Crystal record: Sc5P4Se (I4/m)

Sc5P4Se was derived from Sc5As4Se (I4/m; itself a constructed crystal) by replacing As by Sb, then replacing Sb by P.

Method
Structure relaxed by r2SCAN in the program VASP. Relaxed separately: PBEsol (VASP) and the machine-learned potential PET-OMat-S.

Computing times, on virtual CPUs of a shared Intel Xeon server
Method | k-points | One run
r2SCAN (VASP) | 6×6×6 | 4.2 min on 2 CPUs
PBEsol (VASP) | 6×6×6 | 3.2 min on 1 CPU
MS0 (VASP) | 6×6×6 | 7.9 min on 1 CPU
PET-OMat-S | n/a | under 1 s on 1 CPU
One run is the wall time to compute the 10-atom cell from scratch, at fixed geometry with those k-points, plus any analysis of its bands, orbitals and charges, which differs between methods.

The formation energy's elemental references include orthorhombic P. The density of states is a broadened average over interpolated bands, and can be 20% or more from the value at the Fermi level itself.

Properties
Formation energy (eV/atom): r2SCAN gives −1.780, PBEsol gives −1.622, PET-OMat-S gives −1.577
Volume per atom (Å³): r2SCAN gives 19.14, PBEsol gives 18.42, PET-OMat-S gives 19.13
Bulk modulus (GPa): PET-OMat-S gives 94
Density of states within 0.4 eV of E_F (states/eV per atom): r2SCAN gives 0.20, PBEsol gives 0.21

It has no band gap in r2SCAN, and the states at the Fermi level are mainly Sc d.

Stability
At 0 K, PET-OMat-S finds no imaginary vibration in a supercell of 80 atoms.

Structure
data_Sc5P4Se
_symmetry_space_group_name_H-M 'I4/m'
_symmetry_Int_Tables_number 87
_cell_length_a 8.458
_cell_length_b 8.458
_cell_length_c 5.352
_cell_angle_alpha 90
_cell_angle_beta 90
_cell_angle_gamma 90
loop_
_atom_site_label
_atom_site_fract_x
_atom_site_fract_y
_atom_site_fract_z
Sc1 0 0 0
Sc2 0.1901 0.3962 0
P1 0.2984 0.1024 0
Se1 0 0 0.5